Relaxed structures from a DFT study of Sb on Si's site at the double Shockley stacking fault (6,2) on (0001) in SiC (P63mc); 4H polytype

They can include metastable forms, forms that only their symmetry keeps from distorting, and reference structures, such as a clean host or a free molecule. Many lattices were held, and may come from another functional. Learned potentials proposed many of the starting structures, and made any amorphous part.

A periodic cell with the fault and a point defect at one site (144 C, 1 Sb and 143 Si atoms, charge +1), relaxed in r2SCAN:
288
Lattice="9.2277 -5.3276 0 0 10.6552 0 -1.538 0.8879 30.1994" pbc="T T T"
Si 4.614 -2.664 0.008
Si 7.69 -2.664 0.008
Si 0 0 0.008
Si 3.076 0 0.007
Si 6.152 0 0.008
Si 1.538 2.664 0.008
Si 4.614 2.664 0.008
Si 7.69 2.664 0.008
Si 0 5.328 0.008
Si 3.076 5.328 0.008
Si 6.152 5.328 0.008
Si 1.538 7.991 0.008
C 4.615 -2.664 1.893
C 7.691 -2.664 1.893
C 0.001 0 1.893
C 3.077 -0.001 1.893
C 6.153 -0.001 1.893
C 1.539 2.663 1.893
C 4.615 2.663 1.893
C 7.691 2.663 1.893
C 0.001 5.327 1.893
C 3.077 5.327 1.893
C 6.153 5.327 1.893
C 1.539 7.991 1.893
Si 7.691 -4.44 2.521
Si 3.077 -1.776 2.521
Si 6.153 -1.776 2.521
Si 1.539 0.887 2.521
Si 4.615 0.887 2.521
Si 7.691 0.887 2.521
Si 0.001 3.551 2.521
Si 3.077 3.551 2.521
Si 6.153 3.551 2.521
Si 1.539 6.215 2.521
Si 4.615 6.215 2.521
Si 0.001 8.879 2.521
C 7.691 -4.441 4.415
C 3.077 -1.777 4.414
C 6.153 -1.777 4.414
C 1.539 0.887 4.415
C 4.615 0.887 4.414
C 7.691 0.887 4.414
C 0.001 3.551 4.415
C 3.077 3.551 4.414
C 6.153 3.551 4.414
C 1.539 6.215 4.414
C 4.615 6.215 4.414
C 0.001 8.878 4.414
Si 4.615 -2.665 5.033
Si 7.691 -2.665 5.033
Si 0.001 -0.001 5.033
Si 3.077 -0.001 5.033
Si 6.153 0 5.032
Si 1.539 2.663 5.033
Si 4.615 2.663 5.032
Si 7.69 2.663 5.032
Si 0.001 5.327 5.033
Si 3.077 5.327 5.032
Si 6.153 5.327 5.033
Si 1.539 7.991 5.032
C 7.69 -2.664 6.923
C 0 0 6.923
C 3.077 -0.001 6.923
C 6.153 0 6.922
C 1.538 2.663 6.923
C 4.614 2.663 6.922
C 7.689 2.664 6.922
C 0 5.328 6.923
C 3.075 5.328 6.922
C 6.151 5.327 6.923
C 1.539 7.991 6.922
C 4.614 7.99 6.922
Si 6.152 -3.552 7.546
Si 1.538 -0.889 7.546
Si 4.616 -0.89 7.545
Si 7.69 -0.888 7.546
Si 0 1.775 7.546
Si 3.077 1.775 7.546
Si 6.152 1.775 7.548
Si 1.538 4.44 7.546
Si 4.612 4.438 7.545
Si 7.69 4.439 7.546
Si 0 7.106 7.545
Si 3.076 7.103 7.548
C 1.539 -0.888 9.444
C 4.62 -0.892 9.44
C 7.691 -0.888 9.444
C 0 1.775 9.445
C 3.076 1.774 9.444
C 6.152 1.775 9.447
C 1.537 4.44 9.444
C 4.608 4.436 9.44
C 7.688 4.44 9.444
C 0 7.11 9.44
C 3.076 7.103 9.447
C 6.152 7.101 9.444
Si 7.689 -2.664 10.057
Si 3.085 -0.006 10.051
Si 6.154 -0.001 10.062
Si 1.539 2.664 10.057
Si 4.612 2.662 10.062
Si 7.689 2.665 10.062
Si 0 5.337 10.051
Si 3.074 5.327 10.062
Si 6.143 5.322 10.051
Si 1.539 7.993 10.062
Si 4.616 7.989 10.062
Si 0 10.654 10.057
C 3.095 -0.011 11.939
C 0 5.348 11.939
C 6.134 5.316 11.939
C 7.691 -2.665 11.959
C 0 0 11.959
C 6.157 -0.002 11.957
C 1.537 2.663 11.959
C 4.61 2.659 11.958
C 7.688 2.668 11.957
C 3.071 5.326 11.958
C 1.54 7.996 11.958
C 4.618 7.987 11.957
Si 1.566 0.871 12.532
Si 0 3.583 12.532
Si 7.663 6.199 12.532
Si 6.151 -1.776 12.581
Si 4.622 0.884 12.578
Si 7.689 0.895 12.578
Si 6.146 3.545 12.578
Si 3.078 3.552 12.581
Si 1.54 6.223 12.578
Si 4.606 6.212 12.578
Si 0 8.877 12.581
Si 3.083 8.873 12.578
C 1.682 0.805 14.418
C 0.001 3.715 14.418
C 7.548 6.132 14.418
C 6.157 -1.78 14.477
C 4.638 0.878 14.473
C 7.687 0.911 14.474
C 3.072 3.548 14.478
C 6.133 3.535 14.474
C 1.543 6.239 14.474
C 4.592 6.205 14.474
C 0.001 8.884 14.478
C 3.096 8.863 14.474
Si 4.619 -0.891 15.11
Si 7.661 -0.84 15.11
Sb 0.001 1.775 15.109
Si 3.134 1.776 15.11
Si 6.153 1.775 15.108
Si 4.61 4.436 15.11
Si 7.663 4.388 15.11
Si 1.569 4.488 15.11
Si 0.001 7.107 15.11
Si 3.077 7.102 15.108
Si 6.095 7.104 15.11
Si 1.566 9.716 15.11
C 6.153 -3.553 16.996
C 1.539 -0.889 16.997
C 4.614 -0.889 16.996
C 7.691 -0.889 16.996
C 3.077 1.775 16.996
C 6.153 1.775 16.996
C 1.539 4.438 16.996
C 4.615 4.439 16.996
C 7.691 4.439 16.997
C 0.001 7.102 16.996
C 3.077 7.102 16.997
C 0.001 1.775 17.173
Si 4.61 -2.662 17.634
Si 3.079 -0.002 17.634
Si 6.148 0.002 17.634
Si 4.62 2.665 17.634
Si 7.69 2.657 17.635
Si 0.001 5.329 17.634
Si 3.082 5.329 17.634
Si 6.15 5.325 17.634
Si 1.539 7.985 17.635
Si 7.658 -2.646 17.678
Si 1.572 2.682 17.678
Si 0.001 10.616 17.678
C 4.613 -2.663 19.516
C 7.68 -2.659 19.541
C 3.076 0 19.515
C 6.151 -0.001 19.516
C 1.548 2.669 19.541
C 4.615 2.664 19.516
C 7.691 2.662 19.516
C 0 5.326 19.515
C 3.078 5.327 19.516
C 6.153 5.327 19.515
C 1.538 7.989 19.516
C 0 10.643 19.541
Si 4.614 0.889 20.149
Si 7.689 0.886 20.149
Si 6.154 3.551 20.149
Si 1.539 6.214 20.149
Si 4.615 6.216 20.149
Si 3.075 8.878 20.149
Si 6.143 -1.771 20.162
Si 1.542 0.885 20.159
Si 0 3.555 20.159
Si 3.085 3.556 20.162
Si 7.686 6.213 20.159
Si 0 8.868 20.162
C 3.074 -1.776 22.029
C 6.147 -1.774 22.036
C 1.538 0.887 22.035
C 4.613 0.889 22.029
C 7.689 0.887 22.029
C -0.001 3.553 22.035
C 3.08 3.554 22.036
C 6.152 3.552 22.029
C 1.538 6.215 22.029
C 4.614 6.216 22.029
C 7.688 6.215 22.035
C -0.001 8.874 22.036
Si 6.15 -3.551 22.668
Si 4.61 -0.886 22.669
Si 7.688 -0.887 22.669
Si -0.001 1.776 22.669
Si 3.077 1.777 22.669
Si 6.151 1.776 22.665
Si 1.539 4.44 22.668
Si 4.616 4.441 22.669
Si 7.689 4.438 22.668
Si -0.001 7.1 22.669
Si 3.075 7.104 22.665
Si 1.537 9.766 22.668
C 6.151 -3.551 24.554
C 1.537 -0.888 24.554
C 4.612 -0.887 24.554
C 7.688 -0.888 24.554
C -0.001 1.776 24.554
C 3.075 1.776 24.554
C 6.151 1.776 24.552
C 1.538 4.44 24.554
C 4.615 4.441 24.554
C 7.689 4.439 24.554
C -0.001 7.102 24.554
C 3.075 7.104 24.552
Si 7.689 -4.44 25.181
Si 3.075 -1.776 25.181
Si 6.15 -1.775 25.181
Si 1.538 0.888 25.181
Si 4.613 0.889 25.181
Si 7.689 0.888 25.181
Si -0.001 3.552 25.181
Si 3.076 3.552 25.181
Si 6.152 3.552 25.181
Si 1.538 6.216 25.181
Si 4.613 6.216 25.181
Si -0.001 8.878 25.181
C 7.689 -4.439 27.062
C 3.075 -1.776 27.063
C 6.151 -1.775 27.062
C 1.537 0.888 27.062
C 4.613 0.888 27.063
C 7.689 0.888 27.063
C -0.001 3.552 27.062
C 3.076 3.552 27.062
C 6.151 3.552 27.062
C 1.538 6.216 27.063
C 4.613 6.216 27.063
C -0.001 8.879 27.062
Si 4.613 -2.664 27.695
Si 7.689 -2.663 27.694
Si -0.001 0 27.694
Si 3.075 0 27.694
Si 6.151 0 27.695
Si 1.538 2.664 27.694
Si 4.613 2.664 27.694
Si 7.689 2.664 27.695
Si -0.001 5.328 27.694
Si 3.075 5.328 27.695
Si 6.151 5.328 27.694
Si 1.537 7.992 27.695
C 4.614 -2.664 29.584
C 7.69 -2.664 29.584
C 0 0 29.584
C 3.076 0 29.584
C 6.152 0 29.584
C 1.538 2.664 29.584
C 4.614 2.664 29.584
C 7.69 2.664 29.584
C 0 5.328 29.584
C 3.076 5.328 29.584
C 6.152 5.328 29.584
C 1.538 7.991 29.584

A periodic cell with the fault and a point defect at one site (144 C, 1 Sb and 143 Si atoms, charge +1), relaxed in r2SCAN:
288
Lattice="9.2277 -5.3276 0 0 10.6552 0 -1.538 0.8879 30.1994" pbc="T T T"
Si 4.614 -2.664 0.013
Si 7.69 -2.664 0.012
Si 0 -0.001 0.012
Si 3.077 -0.001 0.012
Si 6.153 -0.001 0.012
Si 1.539 2.663 0.012
Si 4.614 2.663 0.012
Si 7.69 2.663 0.012
Si 0.001 5.327 0.012
Si 3.077 5.327 0.012
Si 6.152 5.327 0.012
Si 1.539 7.991 0.012
C 4.615 -2.665 1.896
C 7.691 -2.665 1.896
C 0.001 -0.001 1.895
C 3.077 -0.001 1.895
C 6.153 -0.001 1.895
C 1.539 2.663 1.895
C 4.615 2.663 1.895
C 7.691 2.663 1.896
C 0.002 5.327 1.895
C 3.077 5.327 1.895
C 6.153 5.327 1.895
C 1.54 7.99 1.896
Si 7.691 -4.441 2.525
Si 3.077 -1.777 2.526
Si 6.153 -1.777 2.526
Si 1.54 0.887 2.525
Si 4.615 0.887 2.525
Si 7.691 0.887 2.525
Si 0.002 3.551 2.525
Si 3.077 3.551 2.525
Si 6.153 3.551 2.525
Si 1.539 6.215 2.525
Si 4.615 6.214 2.526
Si 0.002 8.878 2.525
C 7.692 -4.441 4.417
C 3.078 -1.777 4.417
C 6.154 -1.777 4.417
C 1.54 0.886 4.417
C 4.616 0.887 4.416
C 7.692 0.886 4.417
C 0.002 3.55 4.417
C 3.078 3.55 4.417
C 6.154 3.55 4.417
C 1.54 6.214 4.417
C 4.616 6.214 4.417
C 0.002 8.878 4.417
Si 4.616 -2.665 5.038
Si 7.692 -2.665 5.037
Si 0.002 -0.001 5.037
Si 3.078 -0.001 5.037
Si 6.153 -0.001 5.037
Si 1.54 2.662 5.037
Si 4.616 2.662 5.037
Si 7.692 2.662 5.037
Si 0.002 5.326 5.037
Si 3.078 5.326 5.037
Si 6.154 5.326 5.038
Si 1.54 7.99 5.037
C 4.615 -2.665 6.925
C 7.691 -2.665 6.924
C 0.001 -0.001 6.924
C 3.077 -0.001 6.924
C 6.153 -0.001 6.925
C 1.539 2.663 6.925
C 4.615 2.663 6.924
C 7.691 2.663 6.925
C 0.001 5.327 6.924
C 3.077 5.327 6.924
C 6.153 5.326 6.925
C 1.539 7.99 6.925
Si 1.539 -0.889 7.55
Si 7.691 -0.889 7.55
Si 4.614 4.438 7.55
Si 6.153 -3.553 7.551
Si 4.615 -0.889 7.551
Si 0.001 1.775 7.55
Si 3.077 1.775 7.55
Si 6.153 1.775 7.551
Si 1.539 4.439 7.55
Si 7.691 4.438 7.551
Si 0.001 7.102 7.551
Si 3.077 7.103 7.551
C 1.538 -0.888 9.444
C 4.615 -0.889 9.447
C 7.692 -0.89 9.444
C 0 1.775 9.446
C 3.076 1.775 9.446
C 6.153 1.775 9.447
C 1.538 4.439 9.446
C 4.613 4.438 9.445
C 7.69 4.439 9.447
C 0.001 7.103 9.447
C 3.076 7.103 9.447
C 6.152 7.102 9.447
Si 4.614 -2.665 10.065
Si 7.69 -2.665 10.063
Si 0.001 -0.001 10.062
Si 3.076 -0.001 10.062
Si 6.155 -0.002 10.061
Si 1.539 2.663 10.062
Si 4.614 2.663 10.062
Si 7.69 2.663 10.065
Si 0.001 5.326 10.062
Si 3.076 5.327 10.063
Si 6.15 5.325 10.062
Si 1.538 7.993 10.062
C 4.614 -2.665 11.959
C 7.69 -2.666 11.956
C -0.001 0 11.956
C 3.078 0 11.956
C 6.158 -0.004 11.952
C 1.539 2.663 11.956
C 4.614 2.661 11.956
C 7.69 2.663 11.959
C 0.002 5.327 11.956
C 3.075 5.328 11.956
C 6.147 5.323 11.952
C 1.538 7.997 11.952
Si 3.077 -1.775 12.577
Si 6.154 -1.778 12.576
Si 1.538 0.886 12.571
Si 4.623 0.882 12.565
Si 7.692 0.886 12.577
Si 6.151 3.549 12.577
Si 0 3.551 12.571
Si 3.077 3.551 12.571
Si 1.538 6.224 12.565
Si 4.612 6.214 12.576
Si 7.682 6.21 12.565
Si 0 8.88 12.576
C 3.078 -1.772 14.472
C 6.156 -1.781 14.472
C 1.539 0.888 14.474
C 4.633 0.876 14.453
C 7.695 0.886 14.472
C 6.149 3.547 14.472
C 0.002 3.55 14.474
C 3.075 3.55 14.474
C 1.539 6.236 14.454
C 4.609 6.213 14.472
C 7.672 6.204 14.454
C -0.001 8.883 14.472
Si -0.027 1.759 15.047
Si 3.104 1.759 15.046
Si 1.538 4.471 15.047
Si 4.621 -0.894 15.092
Si 7.689 -0.888 15.095
Si 6.16 1.772 15.092
Si 4.616 4.439 15.095
Si 7.684 4.433 15.092
Si -0.001 7.111 15.092
Si 3.078 7.111 15.092
Si 6.144 7.1 15.092
Si 1.538 9.765 15.095
C -0.142 1.693 16.932
C 3.219 1.693 16.932
C 1.538 4.604 16.932
C 1.538 -0.883 16.992
C 4.634 -0.904 16.988
C 7.695 -0.891 16.992
C 6.175 1.766 16.988
C 4.609 4.436 16.992
C 7.671 4.424 16.988
C -0.004 7.127 16.988
C 3.08 7.127 16.988
C 6.129 7.094 16.988
Si 4.614 -2.665 17.622
Si 7.632 -2.663 17.624
Si 3.104 -0.051 17.624
Si 6.156 -0.003 17.624
Sb 1.538 2.663 17.622
Si 4.671 2.665 17.624
Si 7.69 2.663 17.622
Si 6.148 5.325 17.624
Si -0.03 5.376 17.624
Si 3.106 5.376 17.624
Si 1.538 7.996 17.624
Si -0.027 10.604 17.624
C 4.614 -2.664 19.51
C 7.69 -2.664 19.51
C 0 0 19.51
C 3.076 0 19.51
C 6.151 0 19.51
C 4.613 2.664 19.51
C 7.69 2.663 19.51
C 0 5.327 19.51
C 3.076 5.327 19.51
C 6.152 5.328 19.51
C 1.538 7.991 19.51
C 1.538 2.664 19.687
Si 6.147 -1.773 20.148
Si 4.616 0.887 20.147
Si 7.685 0.891 20.148
Si 6.157 3.554 20.147
Si 1.538 6.218 20.147
Si 4.618 6.219 20.147
Si 7.687 6.214 20.147
Si -0.001 8.874 20.148
Si 3.076 8.874 20.148
Si 1.538 0.85 20.191
Si -0.033 3.57 20.191
Si 3.109 3.571 20.191
C 7.69 -4.439 22.027
C 6.151 -1.774 22.028
C 4.613 0.889 22.027
C 7.688 0.888 22.028
C 6.152 3.553 22.028
C 1.538 6.215 22.027
C 4.615 6.216 22.028
C 0 8.878 22.028
C 3.075 8.879 22.028
C 1.538 0.877 22.053
C -0.01 3.558 22.054
C 3.085 3.558 22.053
Si 6.151 -3.55 22.667
Si 4.612 -0.888 22.667
Si 7.68 -0.883 22.679
Si -0.004 1.774 22.677
Si 3.079 1.774 22.677
Si 6.151 1.778 22.667
Si 1.537 4.445 22.677
Si 4.622 4.445 22.679
Si 7.691 4.439 22.667
Si -0.002 7.103 22.667
Si 3.077 7.103 22.666
Si 1.537 9.758 22.679
C 6.152 -3.55 24.553
C 4.612 -0.887 24.553
C 7.686 -0.885 24.56
C -0.001 1.776 24.558
C 3.076 1.776 24.558
C 6.151 1.777 24.553
C 1.537 4.441 24.558
C 4.617 4.442 24.56
C 7.69 4.44 24.553
C -0.001 7.103 24.553
C 3.076 7.103 24.553
C 1.538 9.764 24.56
Si 7.688 -4.44 25.185
Si 3.076 -1.777 25.185
Si 6.15 -1.775 25.186
Si 1.538 0.887 25.186
Si 4.615 0.888 25.185
Si 7.688 0.89 25.186
Si -0.002 3.553 25.186
Si 3.077 3.553 25.186
Si 6.153 3.553 25.185
Si 1.538 6.217 25.185
Si 4.615 6.218 25.185
Si -0.001 8.878 25.185
C 7.689 -4.44 27.064
C 3.077 -1.776 27.065
C 6.151 -1.776 27.065
C 1.538 0.888 27.065
C 4.615 0.888 27.064
C 7.69 0.889 27.065
C 0 3.552 27.065
C 3.076 3.552 27.065
C 6.153 3.552 27.065
C 1.538 6.216 27.064
C 4.614 6.217 27.065
C 0 8.879 27.065
Si 4.614 -2.664 27.7
Si 7.689 -2.664 27.699
Si 0 0 27.699
Si 3.077 0 27.699
Si 6.152 0 27.699
Si 1.538 2.664 27.698
Si 4.615 2.664 27.699
Si 7.69 2.664 27.7
Si 0 5.328 27.699
Si 3.076 5.328 27.699
Si 6.152 5.328 27.699
Si 1.538 7.992 27.699
C 4.614 -2.664 29.587
C 7.69 -2.664 29.586
C 0 -0.001 29.586
C 3.077 -0.001 29.586
C 6.153 -0.001 29.586
C 1.539 2.663 29.586
C 4.615 2.663 29.586
C 7.69 2.663 29.587
C 0.001 5.327 29.586
C 3.076 5.327 29.586
C 6.152 5.327 29.586
C 1.538 7.991 29.587

A periodic cell with the fault and a point defect at one site (144 C, 1 Sb and 143 Si atoms, charge +1), relaxed in r2SCAN:
288
Lattice="9.2277 -5.3276 0 0 10.6552 0 -1.538 0.8879 30.1994" pbc="T T T"
Si 4.614 -2.664 0.003
Si 7.69 -2.664 0.003
Si 0 0 0.003
Si 3.076 0 0.003
Si 6.152 0 0.003
Si 1.538 2.663 0.003
Si 4.614 2.663 0.003
Si 7.69 2.663 0.003
Si 0 5.327 0.003
Si 3.076 5.327 0.003
Si 6.152 5.327 0.003
Si 1.538 7.991 0.003
C 4.614 -2.664 1.89
C 7.69 -2.664 1.891
C 0.001 0 1.892
C 3.076 0 1.892
C 6.152 -0.001 1.89
C 1.538 2.663 1.892
C 4.614 2.663 1.891
C 7.69 2.664 1.89
C 0.001 5.327 1.89
C 3.076 5.327 1.891
C 6.152 5.327 1.89
C 1.538 7.991 1.891
Si 7.69 -4.44 2.517
Si 3.076 -1.776 2.517
Si 6.152 -1.776 2.516
Si 1.538 0.887 2.518
Si 4.614 0.887 2.517
Si 7.69 0.887 2.515
Si 0 3.551 2.517
Si 3.076 3.551 2.517
Si 6.152 3.551 2.516
Si 1.538 6.215 2.516
Si 4.614 6.215 2.515
Si 0 8.879 2.517
C 7.69 -4.44 4.413
C 3.076 -1.776 4.413
C 6.152 -1.776 4.412
C 1.538 0.888 4.414
C 4.614 0.888 4.413
C 7.69 0.888 4.409
C 0 3.552 4.413
C 3.076 3.552 4.413
C 6.151 3.551 4.412
C 1.538 6.216 4.412
C 4.614 6.215 4.409
C 0 8.879 4.413
Si 7.69 -2.664 5.029
Si -0.001 0 5.029
Si 3.076 -0.001 5.029
Si 6.153 0 5.027
Si 1.538 2.664 5.029
Si 4.614 2.664 5.029
Si 7.689 2.662 5.027
Si -0.001 5.329 5.027
Si 3.077 5.329 5.027
Si 6.15 5.328 5.027
Si 1.538 7.991 5.029
Si 4.614 7.99 5.027
C 7.689 -2.664 6.922
C 3.077 -0.001 6.923
C 6.155 0 6.917
C 1.537 2.667 6.923
C 4.613 2.664 6.922
C 7.687 2.661 6.917
C -0.003 5.331 6.917
C 3.077 5.331 6.917
C 6.147 5.328 6.917
C 1.537 7.992 6.922
C 4.615 7.988 6.917
C -0.003 10.654 6.923
Si 4.622 -0.893 7.535
Si 7.691 -0.887 7.545
Si -0.002 1.777 7.542
Si 3.076 1.777 7.542
Si 6.15 1.774 7.545
Si 4.611 4.44 7.545
Si 7.68 4.435 7.535
Si 1.537 4.451 7.535
Si -0.002 7.106 7.545
Si 3.077 7.106 7.545
Si 6.152 7.102 7.545
Si 1.537 9.766 7.542
C 1.537 -0.887 9.448
C 4.632 -0.899 9.427
C 7.695 -0.888 9.445
C 0 1.776 9.448
C 3.074 1.776 9.448
C 6.147 1.772 9.445
C 4.607 4.439 9.445
C 7.67 4.429 9.427
C 1.537 4.462 9.427
C -0.003 7.109 9.445
C 3.077 7.109 9.445
C 6.155 7.099 9.445
Si 3.103 -0.016 10.017
Si 1.537 2.696 10.017
Si -0.028 10.64 10.017
Si 7.688 -2.663 10.066
Si 6.16 -0.003 10.064
Si 4.615 2.665 10.066
Si 7.682 2.658 10.064
Si -0.002 5.337 10.064
Si 3.077 5.337 10.064
Si 6.143 5.325 10.064
Si 1.537 7.99 10.066
Si 4.62 7.986 10.064
C 3.218 -0.082 11.902
C 1.538 2.828 11.903
C -0.143 10.573 11.903
C 7.694 -2.667 11.962
C 6.175 -0.009 11.959
C 7.67 2.648 11.959
C 4.609 2.661 11.962
C 6.128 5.318 11.959
C -0.004 5.352 11.959
C 3.079 5.352 11.959
C 1.538 7.997 11.962
C 4.633 7.976 11.959
Si 6.156 -1.778 12.596
Sb 1.538 0.888 12.594
Si 4.671 0.889 12.595
Si 7.69 0.888 12.594
Si 6.147 3.549 12.596
Si -0.03 3.6 12.595
Si 3.106 3.601 12.595
Si 1.538 6.22 12.596
Si 4.614 6.216 12.594
Si 7.632 6.217 12.595
Si -0.028 8.829 12.595
Si 3.103 8.829 12.595
C 7.69 -4.44 14.482
C 3.076 -1.776 14.482
C 6.152 -1.776 14.482
C 4.614 0.888 14.482
C 7.69 0.888 14.482
C 0 3.551 14.482
C 3.076 3.551 14.482
C 6.152 3.551 14.482
C 1.538 6.215 14.482
C 4.614 6.215 14.482
C 0 8.879 14.482
C 1.538 0.887 14.659
Si 6.147 -3.55 15.12
Si 4.616 -0.89 15.119
Si 7.685 -0.885 15.12
Si 6.157 1.778 15.12
Si 1.538 4.442 15.119
Si 4.618 4.442 15.12
Si 7.687 4.438 15.119
Si 0 7.098 15.12
Si 3.076 7.098 15.12
Si -0.033 1.794 15.164
Si 3.109 1.794 15.163
Si 1.538 9.729 15.163
C 6.152 -3.551 17.001
C 4.614 -0.889 17
C 7.689 -0.889 17.001
C -0.009 1.781 17.027
C 3.087 1.78 17.027
C 6.153 1.776 17.001
C 1.539 4.438 17
C 4.616 4.439 17.001
C 7.691 4.439 17
C 0.001 7.101 17.001
C 3.076 7.101 17.001
C 1.539 9.755 17.027
Si 7.681 -2.66 17.648
Si 3.081 -0.003 17.645
Si 6.152 0 17.635
Si 1.539 2.667 17.645
Si 4.623 2.668 17.648
Si 7.692 2.663 17.635
Si 0 5.326 17.635
Si 3.078 5.326 17.635
Si 6.153 5.328 17.635
Si 1.539 7.98 17.648
Si 4.613 7.99 17.635
Si -0.003 10.652 17.645
C 4.614 -2.665 19.515
C 7.686 -2.663 19.524
C 3.078 -0.002 19.521
C 6.152 -0.001 19.515
C 1.539 2.664 19.521
C 4.618 2.665 19.523
C 7.691 2.663 19.516
C 0.001 5.326 19.515
C 3.077 5.326 19.515
C 6.153 5.327 19.515
C 1.539 7.986 19.523
C 0 10.654 19.521
Si 7.69 0.887 20.146
Si 4.614 6.215 20.146
Si 7.689 -4.44 20.15
Si 6.149 -1.775 20.15
Si 1.539 0.887 20.15
Si 4.616 0.888 20.15
Si -0.001 3.552 20.15
Si 3.078 3.552 20.15
Si 6.155 3.552 20.15
Si 1.538 6.211 20.15
Si 0.001 8.877 20.15
Si 3.076 8.877 20.15
C 7.689 -4.44 22.03
C 6.15 -1.776 22.03
C 1.538 0.887 22.03
C 4.614 0.888 22.03
C 7.689 0.887 22.027
C -0.001 3.551 22.03
C 3.076 3.551 22.03
C 6.153 3.552 22.03
C 1.538 6.213 22.03
C 4.613 6.215 22.027
C 0 8.878 22.03
C 3.076 8.878 22.03
Si 6.151 -3.552 22.663
Si 4.613 -0.888 22.664
Si 7.689 -0.888 22.663
Si -0.001 1.775 22.663
Si 3.076 1.775 22.663
Si 6.152 1.776 22.663
Si 1.537 4.438 22.664
Si 4.614 4.439 22.663
Si 7.69 4.439 22.664
Si 0 7.102 22.663
Si 3.075 7.102 22.663
Si 1.537 9.766 22.663
C 6.151 -3.552 24.551
C 1.537 -0.889 24.551
C 4.613 -0.888 24.551
C 7.689 -0.888 24.551
C -0.001 1.775 24.551
C 3.076 1.775 24.551
C 6.152 1.775 24.551
C 1.537 4.439 24.551
C 4.614 4.439 24.551
C 7.69 4.439 24.551
C -0.001 7.103 24.551
C 3.075 7.103 24.551
Si 7.689 -4.44 25.176
Si 3.076 -1.777 25.176
Si 6.151 -1.776 25.176
Si 1.538 0.887 25.176
Si 4.614 0.887 25.176
Si 7.689 0.887 25.176
Si -0.001 3.551 25.176
Si 3.076 3.551 25.176
Si 6.152 3.551 25.176
Si 1.538 6.215 25.176
Si 4.614 6.215 25.176
Si 0 8.879 25.176
C 7.689 -4.44 27.06
C 3.075 -1.776 27.06
C 6.151 -1.776 27.06
C 1.537 0.888 27.06
C 4.613 0.888 27.06
C 7.689 0.887 27.06
C -0.001 3.551 27.06
C 3.076 3.551 27.06
C 6.151 3.551 27.06
C 1.538 6.215 27.06
C 4.613 6.215 27.06
C 0 8.879 27.06
Si 4.613 -2.664 27.69
Si 7.689 -2.664 27.69
Si 0 0 27.69
Si 3.075 0 27.69
Si 6.151 -0.001 27.69
Si 1.538 2.663 27.69
Si 4.613 2.663 27.69
Si 7.689 2.663 27.69
Si 0 5.327 27.69
Si 3.076 5.327 27.69
Si 6.152 5.327 27.69
Si 1.538 7.991 27.69
C 4.614 -2.664 29.582
C 7.69 -2.664 29.582
C 0 0 29.582
C 3.076 0 29.581
C 6.152 -0.001 29.582
C 1.538 2.663 29.582
C 4.614 2.663 29.582
C 7.69 2.663 29.582
C 0 5.327 29.582
C 3.076 5.327 29.582
C 6.152 5.327 29.581
C 1.538 7.991 29.582
